Relaxed point defects in Mg2CdTeSe2 (Cmc21)

Each is one defect in a periodic cell, named by the atoms that it adds and removes. Nearby atoms may have rearranged, and its site needn't be the most stable one. Unless it was free, the lattice is the bulk crystal's, which may come from another functional.

One interstitial Cd atom (Cd9Mg16Se16Te8, charge +2), relaxed in r2SCAN+rVV10:
49
Lattice="0 -7.4976 7.0644 0 -7.4976 -7.0644 13.0823 0 0" pbc="T T T"
Se 4.337 -10.068 -4.566
Se 8.745 -10.072 -4.564
Te 0 -9.904 -4.473
Se 2.289 -6.284 -4.499
Se 10.795 -6.283 -4.501
Te 6.544 -6.082 -4.37
Cd 0.001 -5.111 -3.768
Cd 6.543 -8.728 -3.609
Mg 2.287 -8.642 -3.563
Mg 10.793 -8.642 -3.566
Mg 4.182 -4.904 -3.501
Mg 8.904 -4.904 -3.498
Se 2.312 -8.691 -1.013
Se 10.773 -8.692 -1.016
Te 0.002 -5.104 -0.952
Se 2.165 -1.107 -1.039
Se 10.918 -1.108 -1.039
Te 0.003 -12.524 -0.923
Se 4.287 -12.495 -0.946
Se 8.798 -12.493 -0.943
Te 6.544 -9.025 -0.857
Se 4.335 -4.933 -0.9
Se 8.752 -4.932 -0.898
Te 6.54 -1.401 -0.851
Cd 0.001 -9.807 -0.263
Cd 6.544 -6.381 -0.27
Cd 0.001 -2.417 -0.22
Cd 6.543 -13.606 -0.108
Mg 3.992 -2.494 -0.115
Mg 9.089 -2.492 -0.115
Mg 2.28 -13.772 0.006
Mg 10.805 -13.772 0.005
Mg 4.138 -10.131 0.02
Mg 8.948 -10.131 0.023
Mg 2.317 -6.326 -0.032
Mg 10.769 -6.326 -0.034
Cd 6.54 -3.707 1.147
Te 13.08 -9.911 2.549
Se 2.261 -6.265 2.521
Se 10.824 -6.262 2.519
Se 4.225 -10.032 2.587
Se 8.857 -10.031 2.591
Te 6.543 -6.19 2.684
Cd 6.54 -9.092 3.338
Cd 0.002 -5.114 3.336
Mg 2.258 -8.627 3.469
Mg 10.823 -8.624 3.469
Mg 4.146 -4.952 3.579
Mg 8.938 -4.954 3.582

One interstitial Cd atom (Cd9Mg16Se16Te8, charge +1, atomic moments summing to 0.6 μB), relaxed in r2SCAN+rVV10:
49
Lattice="0 -7.4976 7.0644 0 -7.4976 -7.0644 13.0823 0 0" pbc="T T T"
Se 4.243 -10.018 -4.505
Se 8.838 -10.02 -4.502
Te -0.001 -9.906 -4.466
Se 2.26 -6.287 -4.52
Se 10.825 -6.287 -4.525
Te 6.544 -6.106 -4.419
Cd 0.001 -5.093 -3.756
Cd 6.541 -8.763 -3.651
Mg 2.263 -8.628 -3.526
Mg 10.818 -8.627 -3.528
Mg 4.178 -4.928 -3.538
Mg 8.909 -4.929 -3.538
Se 4.27 -12.472 -0.965
Se 8.815 -12.47 -0.963
Se 2.281 -8.694 -0.976
Se 10.802 -8.694 -0.978
Se 4.273 -4.962 -0.965
Se 8.816 -4.961 -0.965
Se 10.869 -1.152 -1.024
Se 2.212 -1.15 -1.021
Te 0.002 -12.553 -0.924
Te 6.542 -8.952 -0.872
Te 0.004 -5.092 -0.936
Te 6.541 -1.344 -0.889
Cd 6.542 -13.602 -0.175
Cd 0 -9.844 -0.216
Cd 6.545 -6.275 -0.247
Cd 0 -2.392 -0.218
Mg 4.076 -2.534 -0.082
Mg 9.005 -2.534 -0.08
Mg 2.297 -13.797 -0.015
Mg 10.787 -13.798 -0.019
Mg 4.163 -10.112 0.003
Mg 8.921 -10.11 0.004
Mg 2.311 -6.325 -0.023
Mg 10.777 -6.324 -0.024
Cd 6.54 -3.683 1.208
Se 2.269 -6.271 2.536
Se 10.817 -6.269 2.534
Se 4.233 -10.058 2.564
Se 8.852 -10.059 2.566
Te 0.001 -9.885 2.596
Te 6.542 -6.265 2.704
Cd 0.002 -5.117 3.331
Cd 6.542 -9.05 3.352
Mg 2.304 -8.641 3.482
Mg 10.78 -8.64 3.48
Mg 4.179 -4.934 3.55
Mg 8.906 -4.935 3.552

Se in place of one Mg atom (Cd8Mg15Se17Te8, charge +2), loosely relaxed in r2SCAN+rVV10:
48
Lattice="0 -7.4976 7.0644 0 -7.4976 -7.0644 13.0823 0 0" pbc="T T T"
Se 4.284 -10.008 -4.507
Se 8.813 -10.038 -4.502
Se 10.776 -6.312 -4.466
Te 13.065 -9.904 -4.36
Se 2.167 -6.23 -4.442
Te 6.529 -6.156 -4.434
Cd 6.569 -8.866 -3.713
Cd 12.927 -5.052 -3.656
Mg 2.335 -8.708 -3.559
Mg 4.264 -4.874 -3.553
Mg 10.717 -8.681 -3.495
Mg 8.836 -4.915 -3.509
Se 8.917 -12.453 -0.971
Se 4.332 -12.404 -0.975
Se 2.299 -8.661 -0.997
Se 8.815 -4.997 -0.951
Se 4.279 -4.93 -0.995
Se 10.774 -1.233 -0.966
Te 0.096 -12.6 -0.904
Te 6.548 -8.886 -0.897
Se 10.838 -8.754 -0.936
Te 0.023 -5.128 -0.868
Se 2.161 -1.254 -0.942
Te 6.536 -1.347 -0.925
Cd 6.684 -13.677 -0.159
Cd 6.538 -6.147 -0.186
Cd 0.062 -9.729 -0.111
Cd 12.913 -2.465 -0.088
Se 2.336 -13.832 -0.015
Mg 8.875 -10.096 0.031
Mg 4.208 -9.988 0.043
Mg 10.748 -6.363 0.009
Mg 2.381 -6.303 -0.007
Mg 4.269 -2.578 0.014
Mg 8.831 -2.623 0.002
Mg 10.729 -13.919 0.067
Se 8.813 -10.054 2.582
Se 4.27 -10.012 2.585
Se 2.303 -6.288 2.563
Se 10.821 -6.291 2.586
Te 6.553 -6.141 2.641
Te 13.079 -9.878 2.671
Cd 0.023 -5.148 3.183
Cd 6.568 -8.854 3.322
Mg 2.331 -8.65 3.484
Mg 10.723 -8.663 3.531
Mg 4.238 -4.893 3.451
Mg 8.875 -4.902 3.52

Se in place of one Mg atom (Cd8Mg15Se17Te8, charge -2), loosely relaxed in r2SCAN+rVV10:
48
Lattice="0 -7.4976 7.0644 0 -7.4976 -7.0644 13.0823 0 0" pbc="T T T"
Se 4.215 -10.046 -4.612
Se 10.775 -6.296 -4.555
Se 8.767 -10.029 -4.468
Te 13.013 -9.936 -4.456
Te 6.619 -6.22 -4.355
Se 2.078 -6.308 -4.091
Mg 4.207 -4.897 -3.769
Cd 6.441 -8.944 -3.61
Mg 10.73 -8.652 -3.554
Cd 12.926 -5.032 -3.646
Mg 2.277 -8.772 -3.519
Mg 8.884 -4.919 -3.539
Se 4.793 -12.289 -1.296
Se 4.28 -4.963 -1.073
Se 8.897 -12.446 -0.956
Se 10.728 -8.713 -0.986
Se 8.83 -4.952 -0.972
Se 10.787 -1.236 -0.966
Te 0.154 -12.732 -0.91
Se 2.215 -8.861 -0.938
Te 6.537 -1.388 -0.862
Se 2.203 -1.11 -0.946
Te 6.359 -8.878 -0.804
Te 13.024 -5.12 -0.828
Cd 12.961 -10.072 -0.306
Cd 6.526 -6.155 -0.287
Mg 2.345 -6.407 -0.159
Cd 0.062 -2.359 -0.244
Mg 10.884 -13.796 -0.094
Cd 6.663 -13.694 -0.113
Mg 4.078 -2.566 -0.146
Mg 8.751 -10.055 -0.041
Mg 10.721 -6.363 0.018
Mg 8.858 -2.592 0.024
Mg 3.921 -10.432 0.24
Se 3.315 -13.02 0.8
Se 2.201 -6.322 2.439
Se 8.802 -10.043 2.549
Te 6.579 -6.098 2.543
Te 13.061 -9.879 2.562
Se 10.757 -6.321 2.573
Se 4.318 -9.879 2.713
Mg 4.155 -4.963 3.336
Cd 6.606 -8.758 3.395
Cd 13.037 -5.141 3.407
Mg 10.756 -8.694 3.53
Mg 2.276 -8.632 3.617
Mg 8.864 -4.904 3.553

Se in place of one Mg atom (Cd8Mg15Se17Te8, charge +1, atomic moments summing to 0.6 μB), loosely relaxed in r2SCAN+rVV10:
48
Lattice="0 -7.4976 7.0644 0 -7.4976 -7.0644 13.0823 0 0" pbc="T T T"
Se 4.269 -9.992 -4.494
Se 8.805 -10.036 -4.487
Te -0.001 -9.887 -4.356
Se 2.247 -6.259 -4.448
Se 10.805 -6.3 -4.44
Te 6.538 -6.133 -4.407
Cd 6.549 -8.849 -3.711
Cd 13.08 -5.148 -3.676
Mg 10.73 -8.678 -3.501
Mg 2.339 -8.627 -3.529
Mg 4.204 -4.907 -3.527
Mg 8.858 -4.91 -3.507
Se 8.914 -12.457 -0.953
Se 4.432 -12.322 -1.005
Se 2.294 -8.675 -0.953
Se 4.279 -4.923 -0.953
Se 2.131 -1.376 -0.998
Se 10.764 -1.232 -0.957
Te 0 -12.589 -0.923
Te 6.558 -8.853 -0.888
Se 10.833 -8.757 -0.938
Te 13.074 -5.149 -0.855
Se 8.818 -4.972 -0.946
Te 6.525 -1.322 -0.899
Se 2.328 -13.864 -0.494
Cd 6.542 -6.125 -0.187
Cd 6.652 -13.635 -0.136
Cd 0.054 -9.77 -0.103
Cd 12.904 -2.489 -0.074
Mg 8.872 -10.091 0.032
Mg 10.732 -6.371 0.012
Mg 2.359 -6.301 0.019
Mg 4.244 -2.563 0.029
Mg 8.819 -2.605 0.015
Mg 10.729 -13.92 0.094
Mg 4.227 -9.984 0.064
Se 4.283 -10.023 2.605
Se 8.801 -10.043 2.588
Se 2.301 -6.283 2.596
Se 10.814 -6.299 2.581
Te 6.568 -6.135 2.638
Te 13.053 -9.927 2.675
Cd 0.007 -5.128 3.24
Cd 6.554 -8.842 3.345
Mg 2.305 -8.684 3.465
Mg 10.73 -8.669 3.536
Mg 4.259 -4.874 3.47
Mg 8.884 -4.906 3.537

Se in place of one Mg atom (Cd8Mg15Se17Te8, charge -1, atomic moments summing to 0.6 μB), relaxed in r2SCAN+rVV10:
48
Lattice="0 -7.4976 7.0644 0 -7.4976 -7.0644 13.0823 0 0" pbc="T T T"
Se 4.216 -10.024 -4.608
Se 8.757 -10.025 -4.475
Se 10.736 -6.31 -4.503
Te 6.451 -6.161 -4.451
Te 13.018 -9.949 -4.418
Se 2.055 -6.268 -4.177
Cd 6.448 -8.887 -3.675
Cd 12.882 -5.033 -3.581
Mg 4.109 -4.876 -3.57
Mg 8.785 -4.936 -3.565
Mg 2.274 -8.742 -3.55
Mg 10.721 -8.677 -3.523
Se 4.722 -12.3 -1.324
Se 2.244 -8.815 -0.973
Se 10.765 -8.727 -0.956
Se 4.274 -4.965 -0.976
Se 8.831 -4.967 -0.99
Se 2.191 -1.144 -0.961
Te 0.223 -12.691 -0.858
Se 8.958 -12.464 -0.945
Te 6.425 -8.871 -0.858
Te 6.539 -1.393 -0.886
Se 10.811 -1.245 -0.945
Te 13.032 -5.148 -0.791
Cd 6.552 -6.154 -0.259
Cd 6.686 -13.687 -0.211
Cd 13.026 -9.988 -0.239
Cd 0.065 -2.396 -0.215
Mg 2.336 -6.407 -0.101
Mg 4.086 -2.537 -0.123
Mg 10.913 -13.852 -0.009
Mg 8.792 -10.073 -0.023
Mg 8.862 -2.602 0.015
Mg 4.05 -10.299 0.119
Mg 10.714 -6.372 0.051
Se 3.036 -12.976 0.557
Se 2.252 -6.363 2.476
Se 4.299 -9.962 2.648
Se 8.799 -10.05 2.557
Te 13.05 -9.892 2.599
Se 10.81 -6.305 2.62
Te 6.614 -6.139 2.563
Mg 4.208 -4.951 3.264
Cd 6.571 -8.818 3.372
Cd 0.045 -5.163 3.382
Mg 2.287 -8.691 3.608
Mg 10.742 -8.692 3.552
Mg 8.887 -4.897 3.557

Se in place of one Cd atom (Cd7Mg16Se17Te8, charge +1, atomic moments summing to 0.6 μB), loosely relaxed in r2SCAN+rVV10:
48
Lattice="0 -7.4976 7.0644 0 -7.4976 -7.0644 13.0823 0 0" pbc="T T T"
Se 4.267 -10.079 -4.499
Se 8.809 -10.081 -4.499
Se 2.343 -6.357 -4.456
Se 10.71 -6.378 -4.473
Te 6.538 -6.196 -4.482
Te 0 -9.935 -4.39
Cd 6.538 -8.902 -3.74
Mg 2.347 -8.715 -3.511
Mg 10.732 -8.729 -3.507
Mg 4.255 -4.953 -3.55
Mg 8.82 -4.953 -3.547
Se 12.995 -4.738 -3.515
Se 4.266 -12.46 -1.006
Se 8.814 -12.455 -1.006
Se 4.299 -4.952 -0.984
Se 8.795 -4.952 -0.983
Se 2.315 -1.193 -0.953
Se 10.764 -1.198 -0.96
Te 6.541 -8.85 -0.921
Se 2.23 -8.741 -0.933
Se 10.852 -8.735 -0.931
Te 0.009 -4.905 -0.916
Te 6.54 -1.355 -0.921
Te 0.001 -12.679 -0.809
Cd 6.541 -13.626 -0.237
Cd -0.001 -9.978 -0.197
Cd 6.547 -6.149 -0.183
Mg 2.4 -6.353 -0.074
Mg 10.697 -6.346 -0.068
Cd 13.08 -2.112 -0.098
Mg 10.683 -13.832 0.041
Mg 4.228 -10.095 -0.031
Mg 8.853 -10.091 -0.03
Mg 4.243 -2.594 0.011
Mg 8.836 -2.593 0.012
Mg 2.398 -13.831 0.059
Se 4.274 -10.08 2.538
Se 8.814 -10.083 2.539
Se 2.221 -6.298 2.497
Se 10.856 -6.296 2.502
Te 6.537 -6.2 2.632
Te 0.008 -9.742 2.748
Cd 6.544 -8.922 3.325
Cd 13.08 -5.138 3.443
Mg 4.207 -4.955 3.493
Mg 8.867 -4.957 3.493
Mg 2.488 -8.608 3.567
Mg 10.606 -8.613 3.56

Te in place of one Mg atom (Cd8Mg15Se16Te9, charge +2), loosely relaxed in r2SCAN+rVV10:
48
Lattice="0 -7.4976 7.0644 0 -7.4976 -7.0644 13.0823 0 0" pbc="T T T"
Se 4.271 -9.97 -4.531
Se 8.809 -10.038 -4.514
Se 10.765 -6.315 -4.462
Te 6.509 -6.149 -4.457
Te 13.069 -9.889 -4.35
Se 2.143 -6.215 -4.296
Cd 6.57 -8.857 -3.732
Cd 12.881 -5.036 -3.597
Mg 2.333 -8.708 -3.504
Mg 10.708 -8.684 -3.496
Mg 4.267 -4.873 -3.506
Mg 8.819 -4.918 -3.523
Se 4.443 -12.302 -1.062
Se 8.933 -12.445 -0.975
Se 2.296 -8.681 -0.953
Se 4.297 -4.962 -0.962
Se 8.826 -4.973 -0.967
Se 2.133 -1.406 -1.012
Se 10.767 -1.228 -0.962
Te 0.054 -12.589 -0.934
Te 6.586 -8.857 -0.919
Se 10.827 -8.752 -0.941
Te 6.517 -1.33 -0.926
Te 13.081 -5.155 -0.823
Cd 6.697 -13.648 -0.185
Cd 6.577 -6.143 -0.189
Cd 0.038 -9.739 -0.109
Cd 12.878 -2.496 -0.071
Te 2.423 -13.872 0.011
Mg 8.878 -10.096 0.035
Mg 4.261 -9.95 0.039
Mg 10.718 -6.373 0.018
Mg 2.375 -6.313 0.011
Mg 4.261 -2.604 -0.005
Mg 8.816 -2.606 -0.008
Mg 10.727 -13.916 0.072
Se 8.808 -10.052 2.583
Se 4.285 -10.03 2.576
Se 2.309 -6.29 2.584
Se 10.809 -6.295 2.588
Te 6.571 -6.144 2.628
Te 13.057 -9.887 2.668
Cd 0.014 -5.142 3.145
Cd 6.566 -8.851 3.324
Mg 2.327 -8.682 3.442
Mg 4.263 -4.864 3.388
Mg 10.715 -8.663 3.538
Mg 8.875 -4.894 3.52

Te in place of one Mg atom (Cd8Mg15Se16Te9, charge +1, atomic moments summing to 0.6 μB), loosely relaxed in r2SCAN+rVV10:
48
Lattice="0 -7.4976 7.0644 0 -7.4976 -7.0644 13.0823 0 0" pbc="T T T"
Se 4.244 -9.973 -4.529
Se 8.791 -10.024 -4.515
Se 10.734 -6.303 -4.491
Te 6.496 -6.136 -4.465
Te 13.059 -9.892 -4.368
Se 2.142 -6.229 -4.268
Cd 6.54 -8.847 -3.741
Cd 12.875 -5.02 -3.667
Mg 2.31 -8.702 -3.464
Mg 10.713 -8.667 -3.513
Mg 4.238 -4.888 -3.477
Mg 8.809 -4.907 -3.533
Se 4.509 -12.291 -1.084
Se 8.942 -12.419 -0.984
Se 10.806 -8.706 -0.956
Se 8.825 -4.948 -0.972
Se 2.145 -1.468 -1.047
Se 10.742 -1.2 -0.966
Te 0.099 -12.633 -0.867
Te 6.555 -8.856 -0.923
Se 2.242 -8.7 -0.919
Te 13.077 -5.122 -0.875
Se 4.305 -4.994 -0.935
Te 6.496 -1.311 -0.915
Cd 6.718 -13.605 -0.208
Cd 13.053 -9.893 -0.181
Cd 6.594 -6.153 -0.19
Cd 12.876 -2.461 -0.094
Mg 10.81 -13.844 0.02
Mg 8.873 -10.067 0.013
Mg 4.221 -9.973 0.032
Mg 2.333 -6.32 0.008
Mg 10.742 -6.338 0.011
Mg 4.231 -2.621 -0.016
Mg 8.803 -2.578 -0.011
Te 2.89 -14.129 0.178
Se 4.267 -10.041 2.578
Se 8.791 -10.035 2.572
Te 13.026 -9.86 2.628
Se 2.27 -6.274 2.576
Se 10.815 -6.271 2.576
Te 6.567 -6.138 2.626
Cd 6.541 -8.848 3.331
Mg 2.299 -8.668 3.427
Cd 13.078 -5.127 3.362
Mg 4.234 -4.878 3.39
Mg 10.706 -8.638 3.533
Mg 8.881 -4.888 3.516

Te in place of one Cd atom (Cd7Mg16Se16Te9, charge +1, atomic moments summing to 0.6 μB), loosely relaxed in r2SCAN+rVV10:
48
Lattice="0 -7.4976 7.0644 0 -7.4976 -7.0644 13.0823 0 0" pbc="T T T"
Se 4.262 -10.063 -4.481
Se 8.813 -10.063 -4.482
Se 2.544 -6.317 -4.516
Se 10.532 -6.318 -4.518
Te 6.538 -6.205 -4.45
Te 13.079 -9.822 -4.391
Te 13.077 -5.246 -4.18
Cd 6.537 -8.919 -3.691
Mg 2.369 -8.693 -3.481
Mg 10.705 -8.694 -3.482
Mg 4.358 -4.851 -3.443
Mg 8.719 -4.853 -3.442
Se 4.284 -12.425 -0.998
Se 8.794 -12.424 -0.997
Te 13.08 -12.631 -0.876
Te 6.539 -8.829 -0.884
Se 2.267 -8.698 -0.928
Se 10.811 -8.698 -0.929
Te 0 -5.054 -0.884
Se 4.277 -4.947 -0.908
Se 8.804 -4.947 -0.906
Te 6.54 -1.34 -0.889
Se 2.272 -1.219 -0.936
Se 10.805 -1.221 -0.939
Cd 13.08 -9.893 -0.262
Cd 6.54 -13.609 -0.218
Mg 10.679 -13.83 -0.053
Cd 6.54 -6.129 -0.149
Cd 13.08 -2.354 -0.144
Mg 2.398 -13.829 -0.05
Mg 4.228 -10.071 -0.004
Mg 8.85 -10.07 -0.003
Mg 2.318 -6.316 0.008
Mg 10.764 -6.316 0.007
Mg 4.228 -2.569 0.027
Mg 8.849 -2.569 0.026
Se 4.29 -10.037 2.566
Se 8.789 -10.039 2.567
Te 13.081 -9.918 2.643
Se 2.222 -6.332 2.581
Se 10.856 -6.33 2.58
Te 6.539 -6.142 2.655
Cd 6.54 -8.839 3.357
Cd 13.081 -5.07 3.357
Mg 4.191 -4.946 3.507
Mg 8.885 -4.945 3.506
Mg 2.411 -8.676 3.59
Mg 10.668 -8.675 3.587

Mg in place of one Se atom (Cd8Mg17Se15Te8, charge +2), relaxed in r2SCAN+rVV10:
48
Lattice="0 -7.4976 7.0644 0 -7.4976 -7.0644 13.0823 0 0" pbc="T T T"
Se 8.804 -10.062 -4.436
Se 4.197 -9.87 -4.395
Te 13.068 -9.833 -4.413
Se 10.944 -6.268 -4.396
Te 6.518 -6.149 -4.381
Cd 0.487 -5.513 -3.731
Cd 6.581 -8.854 -3.634
Mg 10.708 -8.639 -3.481
Mg 8.938 -4.928 -3.491
Mg 2.215 -8.603 -3.37
Mg 4.362 -4.832 -3.318
Se 8.814 -12.467 -0.899
Se 10.808 -8.729 -0.908
Te 0.048 -5.113 -0.894
Se 8.82 -4.979 -0.922
Se 10.766 -1.209 -0.922
Te 13.065 -12.556 -0.754
Se 4.151 -12.507 -0.797
Te 6.515 -8.859 -0.823
Se 2.241 -8.648 -0.832
Se 4.262 -4.902 -0.797
Te 6.526 -1.368 -0.846
Se 2.203 -1.025 -0.782
Cd 12.986 -2.413 -0.191
Cd 6.575 -13.673 -0.144
Cd 6.575 -6.136 -0.121
Cd 13.05 -9.77 0.004
Mg 10.773 -6.342 0.013
Mg 10.691 -13.883 0.128
Mg 8.857 -10.087 0.058
Mg 4.189 -10.049 0.054
Mg 2.317 -6.276 0.094
Mg 8.852 -2.618 0.059
Mg 4.206 -2.485 0.1
Mg 2.064 -13.803 1.04
Se 4.269 -10.07 2.628
Se 8.804 -10.055 2.617
Se 10.844 -6.353 2.601
Se 2.312 -6.283 2.742
Te 6.574 -6.153 2.705
Te 0.001 -10.132 2.786
Cd 12.955 -5.015 3.333
Cd 6.566 -8.879 3.405
Mg 2.27 -8.846 3.556
Mg 10.773 -8.742 3.578
Mg 8.918 -4.941 3.593
Mg 4.402 -4.747 3.567
Mg 2.185 -6.203 5.223

Mg in place of one Se atom (Cd8Mg17Se15Te8, charge +4), relaxed in r2SCAN+rVV10:
48
Lattice="0 -7.4976 7.0644 0 -7.4976 -7.0644 13.0823 0 0" pbc="T T T"
Mg 4.412 -7.446 -6.467
Te 6.334 -6.291 -4.629
Se 8.844 -10.002 -4.501
Se 4.262 -9.84 -4.549
Se 10.632 -6.3 -4.464
Te 13.036 -9.748 -4.378
Cd 6.663 -8.935 -3.567
Mg 8.703 -4.914 -3.575
Cd 12.479 -4.81 -3.459
Mg 10.687 -8.621 -3.406
Mg 2.256 -9.138 -3.175
Mg 4.691 -4.664 -3.207
Se 9.015 -12.342 -0.974
Se 8.712 -4.946 -1.022
Se 4.34 -12.57 -0.911
Se 10.758 -8.615 -0.877
Te 6.453 -1.394 -0.855
Se 10.783 -1.231 -0.942
Te 6.486 -8.952 -0.819
Se 4.255 -5.236 -0.834
Te 0.051 -5.06 -0.791
Se 2.373 -1.136 -0.765
Te 12.989 -12.485 -0.736
Se 2.255 -8.78 -0.722
Cd 6.866 -13.567 -0.515
Cd 12.957 -9.773 -0.061
Cd 6.645 -6.276 -0.082
Cd 13.029 -2.337 -0.114
Mg 10.759 -13.902 0.05
Mg 10.703 -6.23 -0.003
Mg 4.16 -2.901 -0.018
Mg 8.865 -2.613 0.021
Mg 4.206 -10.188 0.13
Mg 8.869 -10.014 0.096
Mg 2.235 -6.421 0.224
Se 10.791 -6.268 2.549
Se 8.766 -10.024 2.647
Se 4.31 -10.029 2.668
Te 0 -9.793 2.749
Te 6.608 -6.073 2.707
Se 2.216 -6.22 2.886
Cd 6.567 -8.763 3.337
Cd 12.826 -4.934 3.485
Mg 4.339 -4.82 3.473
Mg 8.951 -4.844 3.532
Mg 2.37 -8.757 3.634
Mg 10.7 -8.6 3.571
Mg 2.128 -6.186 5.551

Mg in place of one Se atom (Cd8Mg17Se15Te8, charge -2), relaxed in r2SCAN+rVV10:
48
Lattice="0 -7.4976 7.0644 0 -7.4976 -7.0644 13.0823 0 0" pbc="T T T"
Mg 13.031 -6.19 -5.095
Se 10.45 -6.433 -4.831
Se 8.855 -10.104 -4.517
Se 4.215 -9.943 -4.431
Te 6.492 -6.123 -4.369
Te 0.173 -9.523 -4.308
Cd 6.561 -8.873 -3.777
Mg 2.456 -7.847 -3.826
Mg 10.759 -8.631 -3.565
Mg 3.936 -5.165 -3.576
Mg 8.851 -4.918 -3.584
Cd 1.103 -5.522 -2.785
Se 8.722 -12.381 -1.055
Se 2.318 -8.609 -1.054
Se 10.886 -1.274 -1.053
Te 0.082 -12.707 -0.974
Se 10.914 -8.714 -0.972
Se 8.899 -4.978 -0.997
Se 2.422 -1.224 -1.035
Se 4.25 -12.445 -0.93
Te 6.596 -8.83 -0.918
Se 4.373 -4.922 -0.916
Te 6.616 -1.334 -0.881
Mg 10.659 -13.833 -0.327
Cd 0.16 -9.953 -0.177
Cd 6.597 -6.105 -0.182
Te 0.027 -4.91 -0.178
Cd 6.512 -13.596 -0.119
Mg 4.21 -10.033 -0.045
Mg 8.927 -10.04 -0.034
Mg 8.948 -2.593 -0.022
Cd 0.147 -2.099 -0.046
Mg 10.786 -6.371 0.068
Mg 2.457 -6.324 0.115
Mg 4.288 -2.584 0.078
Mg 2.518 -13.985 0.362
Se 4.298 -10.191 2.532
Se 8.825 -10.044 2.537
Se 10.758 -6.412 2.638
Te 6.47 -6.181 2.642
Te 0.076 -10.22 2.656
Se 2.342 -6.375 2.676
Cd 0.014 -4.922 3.083
Cd 6.501 -8.927 3.338
Mg 10.906 -8.824 3.439
Mg 2.334 -8.804 3.466
Mg 8.818 -4.997 3.458
Mg 4.176 -4.856 3.569

Mg in place of one Se atom (Cd8Mg17Se15Te8, charge -4), loosely relaxed in r2SCAN+rVV10:
48
Lattice="0 -7.4976 7.0644 0 -7.4976 -7.0644 13.0823 0 0" pbc="T T T"
Mg 3.957 -6.855 -5.073
Te 0.101 -9.831 -4.552
Se 10.932 -6.233 -4.521
Se 8.808 -9.972 -4.436
Cd 1.444 -5.881 -4.404
Se 4.216 -10.173 -4.184
Te 6.651 -6.036 -4.243
Cd 6.453 -8.821 -3.635
Mg 10.854 -8.582 -3.636
Mg 9.078 -4.892 -3.54
Mg 2.306 -8.398 -3.312
Mg 3.715 -4.736 -3.146
Te 12.938 -12.573 -1.202
Te 0.048 -5.224 -1.223
Se 10.755 -8.695 -1.037
Se 10.738 -1.18 -0.985
Se 4.204 -12.602 -0.891
Se 8.786 -12.398 -0.913
Se 8.829 -4.911 -0.942
Te 6.427 -8.8 -0.78
Te 6.492 -1.306 -0.76
Se 2.204 -8.815 -0.725
Se 4.269 -4.643 -0.611
Cd 13.014 -2.588 -0.332
Cd 12.961 -9.977 -0.079
Mg 2.332 -6.3 -0.079
Mg 10.858 -6.293 -0.11
Cd 6.494 -6.021 -0.134
Mg 1.956 -14.024 0
Mg 10.774 -13.801 0.041
Cd 6.549 -13.589 -0.039
Mg 8.818 -9.991 0.016
Mg 8.839 -2.543 0.046
Mg 4.12 -10.262 0.131
Mg 3.97 -2.107 0.354
Se 2.246 -6.355 2.511
Se 10.682 -6.312 2.454
Se 8.801 -10.007 2.584
Te 12.907 -10.123 2.672
Se 4.391 -10.012 2.665
Te 6.61 -6.08 2.707
Cd 13.008 -5.051 3.026
Mg 2.169 -8.82 3.25
Cd 6.576 -8.788 3.462
Mg 10.785 -8.644 3.491
Mg 4.183 -5.079 3.615
Mg 8.914 -4.849 3.577
Se 2.093 -8.809 5.813

Mg in place of one Se atom (Cd8Mg17Se15Te8, charge +1, atomic moments summing to 0.3 μB), relaxed in r2SCAN+rVV10:
48
Lattice="0 -7.4976 7.0644 0 -7.4976 -7.0644 13.0823 0 0" pbc="T T T"
Se 8.776 -10.082 -4.43
Se 4.111 -9.792 -4.448
Se 10.84 -6.299 -4.398
Te 6.579 -6.128 -4.367
Te 13.045 -9.857 -4.345
Cd 6.524 -8.847 -3.695
Cd 0.406 -5.795 -3.628
Mg 10.675 -8.655 -3.459
Mg 4.194 -4.979 -3.547
Mg 8.927 -4.902 -3.467
Mg 2.119 -8.383 -3.384
Se 8.837 -12.461 -0.91
Se 4.266 -12.432 -0.945
Te 6.533 -8.851 -0.866
Se 10.826 -8.722 -0.876
Se 8.829 -4.971 -0.898
Se 4.231 -4.913 -0.939
Te 6.54 -1.352 -0.86
Se 10.78 -1.207 -0.913
Se 2.238 -8.638 -0.824
Te 0.012 -5.078 -0.805
Se 2.224 -1.054 -0.814
Te 0.06 -12.584 -0.676
Cd 6.533 -6.118 -0.198
Cd 6.587 -13.654 -0.117
Cd 13.006 -2.374 -0.111
Mg 4.202 -10.029 0.039
Cd 13.07 -9.792 0.048
Mg 4.206 -2.512 0.041
Mg 10.719 -13.872 0.124
Mg 8.861 -10.083 0.058
Mg 2.313 -6.258 0.099
Mg 10.775 -6.337 0.072
Mg 8.86 -2.604 0.067
Mg 2.353 -13.679 1.208
Se 4.289 -10.075 2.608
Se 8.809 -10.032 2.619
Te 6.54 -6.135 2.64
Se 10.844 -6.377 2.658
Te 0.016 -10.25 2.818
Se 2.295 -6.292 2.76
Cd 6.546 -8.861 3.385
Cd 12.958 -5.024 3.412
Mg 2.263 -8.878 3.549
Mg 4.369 -4.681 3.477
Mg 10.831 -8.788 3.582
Mg 8.886 -4.968 3.583
Mg 2.263 -6.217 5.28
